Relaxed structures: Cmc21 MoP2(010) on P63/mmc Ru(10-11)

6 cells of MoP2(010) on 7 of Ru(10-11), with [001] along [10-1-2]; the film is strained by −0.2% and −2.5% in the plane and +0.7% along its normal. The learned potential PET-MAD placed the film on the substrate, for up to three pairs of terminations. DFT then relaxed up to 6 Å on each side of the interface, with the rest of the substrate held and the rest of the film rigid, and the same atoms of each slab alone.

The interface (36 Mo, 72 P and 84 Ru atoms), relaxed in r2SCAN+rVV10:
192
Lattice="0 9.7305 0 -9.4471 -4.8653 0 0 0 40.96" pbc="T T F"
Ru -6.749 -0.173 6.672
Ru -4.05 -0.173 6.672
Ru -1.351 -0.173 6.672
Ru -8.099 4.692 6.672
Ru -5.4 4.692 6.672
Ru -2.7 4.692 6.672
Ru -0.001 4.692 6.672
Ru -8.098 -2.393 6.956
Ru -5.398 -2.393 6.956
Ru -6.748 2.472 6.956
Ru -4.049 2.472 6.956
Ru -1.35 2.472 6.956
Ru -2.699 7.337 6.956
Ru 0 7.337 6.956
Ru -8.1 0.918 8.628
Ru -5.4 0.918 8.628
Ru -2.701 0.918 8.628
Ru -0.002 0.918 8.628
Ru -6.75 5.783 8.628
Ru -4.051 5.783 8.628
Ru -1.352 5.783 8.628
Ru -6.748 -1.321 8.932
Ru -4.049 -1.321 8.932
Ru -8.098 3.544 8.932
Ru -5.399 3.544 8.932
Ru -2.7 3.544 8.932
Ru 0 3.544 8.932
Ru -1.35 8.409 8.932
Ru -8.098 -2.809 10.681
Ru -6.749 2.057 10.681
Ru -4.049 2.057 10.681
Ru -1.35 2.057 10.681
Ru -5.399 6.922 10.681
Ru -2.7 6.922 10.681
Ru -0.001 6.922 10.681
Ru -8.098 -0.189 11.018
Ru -5.399 -0.188 11.018
Ru -2.7 -0.189 11.018
Ru -6.748 4.677 11.018
Ru -4.049 4.677 11.018
Ru -1.35 4.677 11.018
Ru -0.001 9.542 11.018
Ru -6.753 -1.677 12.724
Ru -4.052 -1.676 12.715
Ru -8.094 3.19 12.721
Ru -5.4 3.191 12.726
Ru -2.701 3.185 12.72
Ru -0.001 3.186 12.728
Ru -1.347 8.055 12.713
Ru -2.701 5.803 13.047
Ru -8.104 -3.919 13.053
Ru -9.441 0.943 13.055
Ru -6.744 0.946 13.053
Ru -4.054 0.948 13.051
Ru -1.35 0.948 13.051
Ru -5.409 5.811 13.055
Ru -5.399 -0.519 14.742
Ru -2.704 -0.53 14.71
Ru -0.005 9.213 14.743
Ru -8.092 -0.531 14.759
Ru -6.758 4.332 14.757
Ru -4.044 4.325 14.755
Ru -1.361 4.325 14.753
Ru -6.754 -2.767 15.121
Ru -8.1 2.102 15.118
Ru -5.403 2.1 15.143
Ru -2.701 2.075 15.139
Ru -0.001 2.097 15.145
Ru -4.052 6.96 15.1
Ru -1.355 6.961 15.097
Ru -3.985 0.499 16.822
Ru -1.419 0.496 16.823
Ru -5.404 5.403 16.795
Ru -2.705 5.449 16.801
Ru -0.008 5.402 16.795
Ru -6.723 0.525 16.851
Ru -8.13 5.391 16.852
Ru -5.411 -1.688 17.145
Ru -9.441 3.178 17.145
Ru -3.975 3.226 17.14
Ru -1.431 3.227 17.136
Ru -2.703 8.044 17.118
Ru -8.153 -1.676 17.202
Ru -6.698 3.191 17.198
P -6.803 -3.173 18.322
P -8.05 1.694 18.317
P -5.165 1.698 18.284
P -0.244 1.699 18.288
P -4.113 6.479 18.407
P -1.294 6.482 18.406
Mo -2.695 0.082 19.526
Mo -5.881 0.012 19.703
Mo -9.044 0.059 19.715
Mo -8.96 4.88 19.7
Mo -5.796 4.923 19.712
Mo -2.697 4.939 19.706
P -4.197 3.076 19.81
P -1.19 3.081 19.816
P -7.477 -1.753 19.897
P -4.254 -1.688 19.913
P -7.361 3.111 19.893
P -1.135 8.042 19.915
P -4.258 0.598 21.415
P -1.136 0.599 21.417
P -7.434 0.602 21.478
P -7.407 5.467 21.477
P -4.264 5.487 21.495
P -1.134 5.489 21.496
Mo -9.006 -2.398 21.697
Mo -5.842 -2.393 21.736
Mo -8.998 2.473 21.735
Mo -5.833 2.469 21.692
Mo -2.697 2.468 21.651
Mo -2.697 7.367 21.741
P -4.273 -0.918 22.947
P -4.268 3.92 22.944
P -1.125 3.921 22.944
P -1.12 8.812 22.947
P -7.424 -0.949 22.954
P -7.414 3.915 22.953
P -8.994 -3.349 24.013
P -8.994 1.516 24.013
P -5.845 1.516 24.013
P -2.696 1.516 24.013
P -5.845 6.381 24.013
P -2.696 6.381 24.013
Mo -7.42 0.048 25.243
Mo -4.271 0.048 25.243
Mo -1.122 0.048 25.243
Mo -7.42 4.913 25.243
Mo -4.271 4.913 25.243
Mo -1.122 4.913 25.243
P -8.994 -1.821 25.509
P -5.845 -1.821 25.509
P -8.994 3.044 25.509
P -5.845 3.044 25.509
P -2.696 3.044 25.509
P -2.696 7.909 25.509
P -8.994 -4.254 27.072
P -8.994 0.611 27.072
P -5.845 0.611 27.072
P -2.696 0.611 27.072
P -5.845 5.476 27.072
P -2.696 5.476 27.072
Mo -7.42 -2.385 27.338
Mo -7.42 2.48 27.338
Mo -4.271 2.48 27.338
Mo -1.122 2.48 27.338
Mo -4.271 7.346 27.338
Mo -1.122 7.346 27.338
P -8.994 -0.917 28.568
P -5.845 -0.917 28.568
P -2.696 -0.917 28.568
P -8.994 3.948 28.568
P -5.845 3.948 28.568
P -2.696 3.948 28.568
P -7.418 -3.375 29.626
P -7.418 1.49 29.626
P -4.269 1.49 29.626
P -1.12 1.49 29.626
P -4.269 6.356 29.626
P -1.12 6.356 29.626
Mo -8.991 0.056 30.863
Mo -5.841 0.056 30.863
Mo -2.693 0.056 30.863
Mo -8.991 4.921 30.863
Mo -5.841 4.921 30.863
Mo -2.693 4.921 30.863
P -7.415 -1.822 31.093
P -4.266 -1.822 31.093
P -7.415 3.043 31.093
P -4.266 3.043 31.093
P -1.117 3.043 31.093
P -1.117 7.909 31.093
Mo -8.989 -2.362 32.84
Mo -5.84 -2.362 32.84
P -7.414 0.607 32.789
P -4.265 0.607 32.789
P -1.116 0.607 32.789
Mo -8.989 2.503 32.84
Mo -5.84 2.503 32.84
Mo -2.691 2.503 32.84
P -7.414 5.473 32.789
P -4.265 5.473 32.789
P -1.116 5.473 32.789
Mo -2.691 7.369 32.84
P -7.418 -1.02 34.24
P -4.269 -1.02 34.24
P -7.418 3.846 34.24
P -4.269 3.846 34.24
P -1.119 3.846 34.24
P -1.119 8.711 34.24

The strained slab of Cmc21 MoP2(010) alone (36 Mo and 72 P atoms), relaxed in r2SCAN+rVV10:
108
Lattice="0 9.7305 0 -9.4471 -4.8653 0 0 0 30.24" pbc="T T F"
P -7.42 -3.45 7.17
P -7.42 1.416 7.17
P -4.271 1.416 7.17
P -1.123 1.416 7.17
P -4.271 6.281 7.17
P -1.123 6.281 7.17
Mo -8.998 0.059 8.512
Mo -5.849 0.059 8.512
Mo -2.7 0.059 8.512
Mo -8.998 4.925 8.512
Mo -5.849 4.925 8.512
Mo -2.7 4.925 8.512
P -7.424 -1.861 8.67
P -4.275 -1.861 8.67
P -7.424 3.004 8.67
P -4.275 3.004 8.67
P -1.126 3.004 8.67
P -1.126 7.869 8.67
P -7.424 0.564 10.312
P -4.275 0.564 10.312
P -1.126 0.564 10.312
P -7.424 5.429 10.312
P -4.275 5.429 10.312
P -1.126 5.429 10.312
Mo -8.996 -2.423 10.526
Mo -5.847 -2.423 10.526
Mo -8.996 2.442 10.526
Mo -5.847 2.442 10.526
Mo -2.698 2.442 10.526
Mo -2.698 7.307 10.526
P -7.421 -0.977 11.784
P -4.272 -0.977 11.784
P -7.421 3.888 11.784
P -4.272 3.888 11.784
P -1.123 3.888 11.784
P -1.123 8.754 11.784
P -8.997 -3.384 12.843
P -8.997 1.481 12.843
P -5.848 1.481 12.843
P -2.699 1.481 12.843
P -5.848 6.346 12.843
P -2.699 6.346 12.843
Mo -7.423 0.013 14.072
Mo -4.274 0.013 14.072
Mo -1.125 0.013 14.072
Mo -7.423 4.878 14.072
Mo -4.274 4.878 14.072
Mo -1.125 4.878 14.072
P -8.997 -1.856 14.338
P -5.848 -1.856 14.338
P -8.997 3.009 14.338
P -5.848 3.009 14.338
P -2.699 3.009 14.338
P -2.699 7.874 14.338
P -8.997 -4.289 15.901
P -8.997 0.576 15.901
P -5.848 0.576 15.901
P -2.699 0.576 15.901
P -5.848 5.441 15.901
P -2.699 5.441 15.901
Mo -7.423 -2.42 16.168
Mo -7.423 2.445 16.168
Mo -4.274 2.445 16.168
Mo -1.125 2.445 16.168
Mo -4.274 7.311 16.168
Mo -1.125 7.311 16.168
P -8.997 -0.952 17.397
P -5.848 -0.952 17.397
P -2.699 -0.952 17.397
P -8.997 3.913 17.397
P -5.848 3.913 17.397
P -2.699 3.913 17.397
P -7.421 -3.41 18.456
P -7.421 1.455 18.456
P -4.271 1.455 18.456
P -1.123 1.455 18.456
P -4.271 6.321 18.456
P -1.123 6.321 18.456
Mo -8.993 0.021 19.693
Mo -5.844 0.021 19.693
Mo -2.695 0.021 19.693
Mo -8.993 4.886 19.693
Mo -5.844 4.886 19.693
Mo -2.695 4.886 19.693
P -7.418 -1.857 19.923
P -4.269 -1.857 19.923
P -7.418 3.008 19.923
P -4.269 3.008 19.923
P -1.12 3.009 19.923
P -1.12 7.874 19.923
P -7.417 0.572 21.619
P -4.268 0.573 21.619
P -1.119 0.573 21.619
P -7.417 5.438 21.619
P -4.268 5.438 21.619
P -1.119 5.438 21.619
Mo -8.992 -2.397 21.669
Mo -5.843 -2.397 21.669
Mo -8.992 2.468 21.669
Mo -5.843 2.468 21.669
Mo -2.694 2.468 21.669
Mo -2.694 7.334 21.669
P -7.42 -1.055 23.069
P -4.271 -1.055 23.069
P -7.42 3.811 23.069
P -4.271 3.811 23.069
P -1.122 3.811 23.069
P -1.122 8.676 23.069
